Relaxed structures: amorphous Ni51N28Si21

A learned potential made each cell by melting and quenching, and DFT then relaxed it at 0 K.

A cell of the glass, with its volume free (28 N, 51 Ni and 21 Si atoms), relaxed in r2SCAN:
100
Lattice="10.2387 0 0 0 10.2387 0 0 0 10.2387" pbc="T T T"
Si 3.622 1.21 0.158
N 4.591 2.715 0.308
N 3.106 8.622 0.413
Ni 1.95 5.639 0.535
Ni 9.979 7.102 0.618
Si 1.335 8.706 0.608
Si 6.314 2.516 0.725
Si 5.457 6.077 0.709
Ni 9.388 4.702 0.844
Ni 0.687 0.742 0.934
Ni 8.159 9.126 1.036
Ni 7.571 6.645 1.124
Ni 6.308 0.352 1.418
Ni 8.6 1.223 1.422
Ni 3.76 7.26 1.503
Ni 3.952 9.773 1.678
Ni 6.941 4.472 2.002
Ni 4.224 1.842 2.246
Si 0.857 4.763 2.299
Ni 5.932 8.297 2.321
Ni 1.33 7.101 2.368
Ni 10.181 9.165 2.433
Ni 2.005 2.851 2.764
Ni 9.3 3.378 2.828
Ni 2.951 5.405 2.85
Ni 6.908 2.197 2.893
Si 8.182 7.876 2.871
Si 0.005 1.336 3.026
Ni 9.18 5.87 2.954
Ni 5.312 6.098 3.046
Ni 2 0.204 3.092
N 3.82 0.425 3.372
Ni 8.143 10.119 3.433
Ni 4.819 3.714 3.592
N 6.308 4.723 3.706
Ni 5.624 0.269 3.787
N 5.215 7.679 3.923
Ni 3.823 8.782 3.901
Si 1.262 8.402 4.175
N 7.155 1.092 4.404
Ni 0.78 5.927 4.443
Ni 7.432 6.013 4.584
Ni 6.719 8.36 4.604
Ni 3.725 1.699 4.712
Si 2.837 3.877 4.7
N 2.654 5.614 4.719
Ni 9.289 7.89 4.74
Ni 8.756 1.937 4.817
Ni 0.757 2.733 4.806
Ni 0.002 10.189 4.807
Ni 7.068 3.591 4.885
Si 9.252 4.464 4.93
N 2.59 8.358 5.405
Ni 7.317 0.047 5.879
Si 2.726 6.709 6.044
Ni 4.979 3.435 6.189
N 3.47 0.682 6.362
Si 7.671 7.575 6.514
N 0.652 0.047 6.609
Ni 2.644 2.776 6.569
Ni 9.731 6.433 6.592
Si 2.302 9.696 6.553
N 6.788 3.434 6.713
Ni 0.461 4.227 6.688
Si 10.194 1.661 6.772
Ni 7.902 4.945 6.916
N 6.6 6.305 7.024
N 1.247 6.635 6.985
Ni 9.476 9.036 7.039
N 3.718 6.053 7.215
N 6.279 0.764 7.355
Si 4.587 1.141 7.581
N 1.106 2.687 7.602
Si 7.225 2.144 7.766
N 4.264 2.864 7.82
N 8.895 1.641 7.989
Si 5.162 6.415 7.975
Ni 6.878 9.22 8.006
N 2.353 8.926 8.094
Ni 1.994 5.528 8.198
Ni 0.881 7.766 8.434
N 5.134 8.034 8.579
Ni 8.649 7.486 8.701
Ni 9.805 5.233 8.76
Ni 1.139 10.101 9.048
N 4.262 0.345 9.066
Si 3.774 8.934 9.071
Ni 8.896 0.015 9.186
Si 1.39 3.015 9.282
Si 4.179 3.84 9.274
N 7.199 2.803 9.442
N 5.214 5.25 9.357
N 2.537 4.289 9.522
N 7.759 8.868 9.558
Si 8.897 2.265 9.722
N 10.054 3.535 9.75
Ni 7.25 4.836 9.698
N 1.944 1.525 9.964
N 8.656 6.074 9.961
Ni 6.125 8.32 10.206

A cell of the glass, with its volume free (28 N, 51 Ni and 21 Si atoms), relaxed in r2SCAN:
100
Lattice="10.199 0 0 0 10.199 0 0 0 10.199" pbc="T T T"
N 6.406 1.368 0.022
Ni 6.94 3.101 0.325
Ni 9.972 6.019 0.291
Ni 7.9 7.422 0.281
Ni 4.622 2.68 0.436
Ni 2.148 9.049 0.418
Si 4.787 7.804 0.45
N 7.069 4.98 0.885
N 3.964 9.327 0.862
Ni 5.318 0.475 1.208
Ni 2.265 6.179 1.245
Si 0.822 2.46 1.285
N 4.498 4.295 1.306
Ni 2.802 1.396 1.442
Si 9.083 9.216 1.439
Si 8.579 4.37 1.477
Ni 0.756 0.241 1.798
Ni 0.643 7.854 1.75
Si 5.747 5.343 1.894
Ni 2.825 3.896 1.951
N 5.337 7.078 1.981
Ni 8.836 2.088 2.069
Ni 0.543 4.571 2.061
N 7.932 8.059 2.075
Ni 9.02 6.573 2.594
Si 6.421 8.133 2.917
Ni 3.883 9.718 2.868
N 5.904 9.785 2.888
Ni 3.623 7.068 3.121
Ni 4.013 2.09 3.321
Si 2.019 0.97 3.523
N 5.917 4.867 3.545
Ni 1.394 6.338 3.518
Ni 1.712 8.95 3.538
Ni 9.415 0.127 3.558
N 8.018 1.462 3.703
Ni 6.878 3.192 3.699
Ni 9.012 4.128 3.688
N 3.281 3.811 3.86
N 0.617 4.696 3.91
Si 6.483 0.691 4.088
Si 4.302 5.187 4.181
Si 10.112 7.874 4.248
N 3.36 8.49 4.294
N 5.486 2.062 4.388
Ni 7.37 5.781 4.425
N 6.549 7.552 4.551
N 1.227 2.024 4.676
Si 1.764 3.663 4.688
N 9.015 9.023 4.897
Ni 9.754 5.882 5.076
Ni 8.98 2.059 5.284
Ni 4.58 7.582 5.36
Ni 3.114 9.979 5.358
Ni 2.033 7.643 5.541
Si 7.504 8.576 5.599
N 6.583 10.068 5.64
Si 7.843 3.957 5.746
N 4.403 5.489 5.879
Ni 5.089 2.141 6.225
Ni 0.23 9.393 6.211
Si 1.281 1.188 6.257
N 1.767 4.202 6.312
Ni 9.94 4.114 6.6
N 6.388 3.485 6.677
Si 5.132 10.08 6.75
Si 2.935 5.322 6.869
Ni 7.32 1.102 7.008
Ni 8.226 6.024 7.01
Si 5.441 4.83 7.149
N 7.716 8.03 7.2
N 5.006 8.379 7.176
Ni 0.301 6.788 7.325
N 2.259 6.872 7.284
Ni 3.228 1.007 7.408
Ni 9.713 1.536 7.644
Ni 3.153 8.602 7.629
Ni 1.452 2.928 7.722
N 6.455 5.921 7.918
N 0.064 8.579 7.906
Ni 7.917 3.263 7.986
N 3.97 4.514 8.049
Si 6.278 7.633 8.085
Ni 8.688 9.521 8.058
Ni 1.301 9.849 8.316
Ni 5.41 1.487 8.579
Si 9.851 4.881 8.612
Si 3.489 2.87 8.662
Si 7.839 1.256 9.217
Ni 1.996 6.876 9.166
Ni 7.703 5.372 9.315
Ni 3.659 0.296 9.614
Ni 1.604 1.621 9.566
N 6.189 7.999 9.729
Ni 10.156 8.261 9.685
Ni 9.401 2.991 9.928
Ni 3.843 4.869 9.938
Ni 9.702 0.485 10.032
Ni 1.436 4.16 9.968
N 3.502 6.714 10.176

A cell of the glass, with its volume free (28 N, 51 Ni and 21 Si atoms), relaxed in r2SCAN:
100
Lattice="10.2098 0 0 0 10.2098 0 0 0 10.2098" pbc="T T T"
Ni 8.45 3.285 0.079
Ni 5.971 3.574 0.182
Ni 9.947 5.24 0.427
Si 5.327 5.819 0.513
Ni 3.006 5.508 0.596
N 8.688 6.745 0.63
N 6.24 1.842 0.668
Si 2.191 1.483 0.942
Ni 8.492 0.028 1.003
Ni 3.98 7.727 1.015
Ni 10.056 1.93 1.199
Ni 3.601 3.201 1.203
N 5.437 8.81 1.239
Ni 6.819 7.44 1.335
Ni 5.901 0.412 1.702
Ni 1.679 8.405 1.999
Ni 7.274 2.438 2.119
Ni 1.279 3.481 2.137
N 2.733 4.544 2.094
Ni 6.936 4.872 2.116
N 2.269 0.203 2.191
Si 9.17 3.872 2.249
Si 0.449 0.234 2.411
Ni 8.995 6.28 2.488
Ni 9.551 8.561 2.534
N 0.615 7.126 2.744
Ni 5.009 6.35 2.774
Ni 5.585 8.741 3.034
Ni 2.205 6.027 3.056
N 4.993 0.509 3.298
Ni 7.833 0.107 3.569
Si 3.316 0.491 3.582
Ni 9.568 1.928 3.599
Ni 3.195 3.712 3.628
Si 5.595 3.979 3.759
Si 3.575 7.706 4.111
Ni 6.119 1.689 4.176
Ni 0.308 4.099 4.257
N 6.941 8.774 4.29
N 2.857 1.951 4.416
Ni 7.842 3.551 4.351
N 8.675 6.483 4.386
Ni 6.85 5.84 4.491
Ni 1.049 7.441 4.503
Ni 10.144 9.809 4.489
N 2.995 9.318 4.579
N 7.98 1.697 4.685
Si 8.527 8.189 4.65
Ni 4.338 5.566 4.906
Si 1.258 2.08 5.085
Si 2.116 5.04 5.248
Ni 5.61 7.869 5.29
Ni 4.298 2.787 5.478
Si 9.094 5.261 5.558
N 0.92 0.549 5.849
Ni 9.288 1.287 5.931
Ni 6.075 4.263 6.147
Si 2.074 9.5 6.055
Ni 2.845 6.841 6.323
N 5.27 1.554 6.416
N 1.318 7.982 6.4
N 8.837 8.546 6.353
Ni 7.11 2.023 6.497
Ni 0.812 3.716 6.558
N 6.041 9.085 6.684
Si 5.113 6.326 6.871
Ni 3.431 4.533 7.11
N 9.455 6.062 7.108
Si 4.923 0.029 7.162
N 3.246 9.863 7.219
Ni 7.524 5.784 7.299
Si 10.07 7.699 7.261
Si 7.615 9.31 7.286
N 8.042 0.768 7.532
Ni 5.174 2.759 7.842
Ni 9.329 2.037 8.211
Si 7.309 3.695 8.241
N 0.587 3.221 8.282
Ni 9.442 4.546 8.273
Ni 2.191 2.352 8.38
Ni 5.507 5.005 8.568
Ni 3.701 6.605 8.75
Ni 6.135 7.251 8.813
N 7.594 8.456 8.789
N 4.986 0.038 8.936
Si 3.282 9.785 8.937
Ni 1.583 4.649 8.969
N 0.077 8.294 8.954
Ni 7.157 1.395 9.32
Si 3.72 3.804 9.283
N 2.17 0.745 9.567
N 2.995 8.223 9.559
Ni 0.265 0.154 9.815
N 9.028 1.424 9.981
Ni 4.581 1.631 9.956
Ni 7.518 5.538 9.961
Si 1.398 7.772 10.026
Si 8.824 8.313 10.01
Ni 6.373 9.281 10.004
N 1.317 6.065 10.095

A cell of the glass, with its volume free (28 N, 51 Ni and 21 Si atoms), relaxed in r2SCAN:
100
Lattice="10.2361 0 0 0 10.2361 0 0 0 10.2361" pbc="T T T"
Ni 7.997 4.886 0.183
Ni 5.695 3.492 0.368
N 1.465 9.193 0.549
Ni 0.482 0.825 0.599
Ni 3.709 2.145 0.614
Ni 8.356 10.015 0.793
Ni 5.809 1.045 0.875
Ni 3.811 4.781 1.113
Ni 9.003 7.118 1.11
N 2.175 1.426 1.236
Ni 1.482 3.117 1.152
Si 5.691 8.335 1.263
Si 0.096 8.923 1.526
N 6.655 9.769 1.528
Si 6.255 5.387 1.554
Ni 2.943 10.049 1.633
Si 9.164 2.087 1.691
Ni 1.164 6.769 1.731
N 4.07 8.5 1.788
Ni 7.307 3.481 2.123
Ni 9.855 4.255 2.258
N 9.839 6.117 2.36
N 5.84 6.872 2.365
Si 5.024 3.006 2.462
N 2.863 5.946 2.497
Ni 7.221 0.822 2.827
Si 4.074 7.136 2.798
Ni 9.612 0.238 2.959
Ni 2.604 1.965 2.998
Si 2.34 4.355 3.001
Ni 4.782 0.959 3.296
Ni 8.277 5.809 3.283
Ni 9.968 7.689 3.538
Ni 1.605 9.311 3.556
N 3.107 0.24 3.67
Ni 0.208 2.332 3.726
N 0.798 4.271 3.865
Si 8.438 3.5 3.997
N 8.139 7.513 4.102
Ni 6.372 7.393 4.201
Ni 7.988 9.326 4.342
Ni 6.315 2.753 4.362
Ni 3.922 3.497 4.428
N 4.476 7.425 4.462
Ni 4.193 9.359 4.75
Si 6.253 0.427 4.966
N 0.76 8.443 4.981
Ni 8.423 1.541 5.103
Ni 9.843 5.035 5.15
Ni 2.228 0.852 5.269
Ni 1.628 3.433 5.289
Ni 10.091 9.993 5.314
N 4.147 4.829 5.906
Si 4.185 6.59 5.903
Ni 8.416 7.54 5.899
Ni 7.936 3.924 6.11
Si 0.26 1.796 6.219
Si 5.703 4.093 6.19
N 2.508 6.655 6.254
N 2.971 9.497 6.254
N 8.653 5.681 6.444
Si 1.781 8.192 6.392
Ni 6.146 8.75 6.36
Ni 6.249 1.968 6.696
Si 2.457 4.952 6.676
Ni 7.91 0.029 6.841
Ni 6.837 5.989 6.818
Ni 2.683 2.527 7.155
N 5.285 7.053 7.153
N 4.399 1.768 7.382
Ni 0.469 3.726 7.37
N 7.829 8.508 7.425
Si 3.766 0.159 7.513
Ni 8.687 2.217 7.704
Ni 9.594 8.889 7.651
N 1.07 8.299 7.984
N 5.238 9.569 7.963
Ni 8.924 5.126 8.194
Ni 0.97 1.373 8.397
Ni 6.558 3.91 8.357
N 2.615 4.987 8.422
Si 4.997 7.998 8.595
N 2.577 0.307 8.722
Ni 6.685 0.273 8.872
Si 5.295 2.012 8.935
Si 9.164 0.448 9.028
N 8.276 3.558 9.005
Ni 3.976 3.86 9.033
Ni 0.088 7.05 9.07
N 3.393 7.848 9.155
Si 2.091 8.999 9.206
Ni 7.902 8.065 9.256
Si 1.277 4.535 9.566
Si 3.144 6.232 9.632
N 8.722 6.445 9.645
Ni 5.543 5.75 9.706
Ni 9.909 3.09 9.779
N 6.066 7.686 9.903
Ni 7.706 2.156 10.093
N 1.44 6.176 10.193

A cell of the glass, with its volume free (28 N, 51 Ni and 21 Si atoms), relaxed in r2SCAN:
100
Lattice="10.2204 0 0 0 10.2204 0 0 0 10.2204" pbc="T T T"
Ni 8.909 1.106 0.017
Ni 8.59 8.915 0.017
Si 6.589 5.521 0.243
Ni 7.166 3.183 0.375
N 0.201 8.789 0.352
Ni 4.452 9.191 0.687
N 8.914 2.787 0.79
Si 3.145 1.691 1.041
Ni 0.542 3.298 0.956
Ni 5.058 4.058 1.012
N 2.69 8.556 1.016
Ni 2.773 5.035 1.087
Si 7.198 0.101 1.245
N 1.563 1.08 1.208
Ni 4.953 6.701 1.335
Ni 8.718 4.94 1.386
Ni 9.767 7.283 1.363
Si 1.336 9.602 1.37
N 4.298 0.585 1.703
N 3.344 3.284 1.777
Ni 5.78 1.703 2.001
Si 0.754 5.487 2.172
Ni 8.39 1.859 2.312
Ni 2.428 7.081 2.333
Ni 6.983 8.183 2.315
Ni 8.935 9.538 2.479
Ni 0.659 1.424 2.867
N 5.476 7.276 2.947
N 0.581 9.702 2.923
Ni 6.756 3.609 2.985
Ni 1.92 3.582 3.111
Si 4.407 3.875 3.146
N 8.171 4.845 3.164
Ni 9.74 3.742 3.293
Ni 6.649 5.936 3.267
Ni 4.633 0.132 3.41
Ni 9.05 6.414 3.518
Ni 7.022 0.197 3.632
Ni 4.297 6.068 3.751
N 2.148 7.71 4.097
N 0.681 2.645 4.236
Ni 1.806 5.906 4.266
Si 0.755 8.744 4.318
Ni 5.075 2.216 4.433
Ni 5.696 8.109 4.546
Si 7.286 2.24 4.7
N 9.556 7.882 4.726
Si 7.955 8.617 4.674
Ni 9.457 1.61 4.819
N 4.304 9.333 4.845
Ni 8.181 4.331 5.011
Ni 3.384 4.2 5.103
Ni 5.762 4.496 5.161
Ni 0.995 4.005 5.38
Si 2.953 8.514 5.425
Ni 7.259 6.507 5.695
N 1.53 9.487 5.668
Ni 9.724 6.245 5.843
Ni 5.089 0.289 5.982
Ni 7.606 0.432 5.951
N 1.383 5.755 6.151
Si 5.008 6.5 6.184
Si 3.847 2.393 6.287
N 9.537 4.364 6.303
N 3.496 7.446 6.721
Si 1.17 0.466 6.822
N 9.726 0.959 6.808
Ni 6.151 2.407 6.75
Ni 6.639 8.553 6.813
Ni 8.771 2.756 6.908
N 2.517 1.548 6.984
Ni 4.697 4.327 7.314
Si 2.329 6.355 7.434
Ni 8.488 5.124 7.576
Si 8.359 7.375 7.608
Ni 0.614 4.272 7.698
N 7.204 10.179 7.707
N 4.475 9.933 7.946
N 9.468 8.662 8.043
N 3.268 5.107 8.136
Ni 6.373 6.193 8.083
Si 8.88 0.153 8.165
Si 3.06 0.632 8.39
Si 6.894 3.799 8.37
Ni 4.525 8.022 8.399
N 1.584 9.959 8.388
Si 5.866 0.46 8.695
N 1.624 7.108 8.88
Si 0.729 8.587 8.929
Ni 2.761 3.593 8.992
Ni 5.179 2.558 9.163
Ni 9.224 3.508 9.325
N 0.942 3.89 9.419
Ni 4.43 5.667 9.444
N 3.416 1.825 9.574
Ni 8.436 6.382 9.687
Ni 6.445 7.896 9.891
Ni 0.55 5.57 10.062
Si 2.931 7.154 10.191
N 6.103 9.746 10.195

A cell of the glass, with its volume free (28 N, 51 Ni and 21 Si atoms), relaxed in r2SCAN:
100
Lattice="10.2217 0 0 0 10.2217 0 0 0 10.2217" pbc="T T T"
N 3.036 1.237 0.034
N 5.764 0.439 0.175
Ni 6.798 5.684 0.32
N 7.447 7.52 0.387
N 8.599 2.747 0.747
N 4.498 3.128 0.675
Ni 9.212 7.883 0.674
Ni 1.27 4.966 0.787
Ni 6.831 9.232 0.758
Si 4.562 1.374 1.001
Ni 1.465 1.016 1.244
Ni 4.784 6.63 1.475
Ni 8.344 0.861 1.578
Ni 1.435 7.648 1.689
N 7.948 5.216 1.795
N 3.326 7.759 1.792
Ni 4.53 9.106 1.765
Si 10.175 9.61 1.784
Si 4.439 4.418 1.93
Si 8.924 3.794 2.062
N 0.3 4.231 2.218
Ni 7.419 7.243 2.231
N 2.847 4.615 2.502
Ni 9.826 6.09 2.468
N 4.47 0.786 2.618
N 1.915 1.957 2.92
Si 1.599 3.647 3.164
N 5.532 3.877 3.194
Si 7.018 4.758 3.2
N 7.61 0.874 3.265
Ni 3.023 6.413 3.298
N 1.062 6.688 3.332
Ni 6.091 10.146 3.285
Ni 2.793 8.958 3.441
Ni 8.453 9.447 3.361
Ni 0.447 0.799 3.464
N 8.197 3.578 3.59
Ni 5.567 7.482 3.735
Si 3.198 1.126 3.814
Ni 0.394 8.319 3.76
N 6.984 6.296 3.972
Si 8.042 2.125 4.42
N 3.908 7.734 4.449
Ni 8.683 6.794 4.64
Si 5.314 3.201 4.794
N 1.22 3.902 4.84
N 9.632 1.744 4.941
N 9.131 8.545 4.872
Ni 1.062 5.882 5.018
N 3.845 2.319 5.069
Ni 4.734 9.238 5.206
Ni 1.952 10.217 5.379
N 6.667 2.317 5.451
Ni 2.958 4.256 5.485
Ni 4.378 6.268 5.515
Ni 9.468 10.188 5.556
Ni 2.565 7.946 5.666
Ni 6.753 5.912 5.809
Si 0.527 2.676 5.859
N 5.312 4.576 5.888
Ni 6.702 0.497 6.133
Ni 7.588 8.437 6.107
Ni 0.137 7.915 6.151
N 1.647 1.531 6.53
Si 3.374 1.696 6.732
Si 2.488 6.048 6.835
Ni 6.444 3.464 7.086
Si 8.467 6.63 7.141
Ni 3.502 9.701 7.206
N 9.959 3.299 7.25
Si 5.72 9.112 7.279
Ni 8.586 4.44 7.422
Ni 4.272 4.751 7.522
Ni 0.375 5.899 7.595
Si 8.468 9.908 7.566
Ni 0.887 0.061 7.665
Ni 4.328 7.335 7.803
N 3.885 2.822 7.983
Ni 1.886 7.953 8.038
Ni 8.99 1.832 8.055
Ni 6.582 5.72 8.176
Ni 9.705 8.167 8.362
N 7.18 2.562 8.56
Ni 7.273 8.043 8.736
Ni 6.783 0.728 8.815
Ni 0.316 3.772 8.93
Ni 2.518 5.604 9.047
Ni 5.604 3.701 9.329
Ni 8.895 5.916 9.348
Si 2.814 9.992 9.263
Ni 4.988 9.253 9.366
Si 4.756 5.993 9.532
Si 3.259 2.849 9.586
Si 7.864 3.777 9.65
N 1.972 3.95 9.674
Ni 8.978 10.053 9.726
Si 0.776 6.882 9.803
Ni 0.937 9.216 10.032
Si 9.93 1.774 10.172
Ni 3.17 7.78 10.162
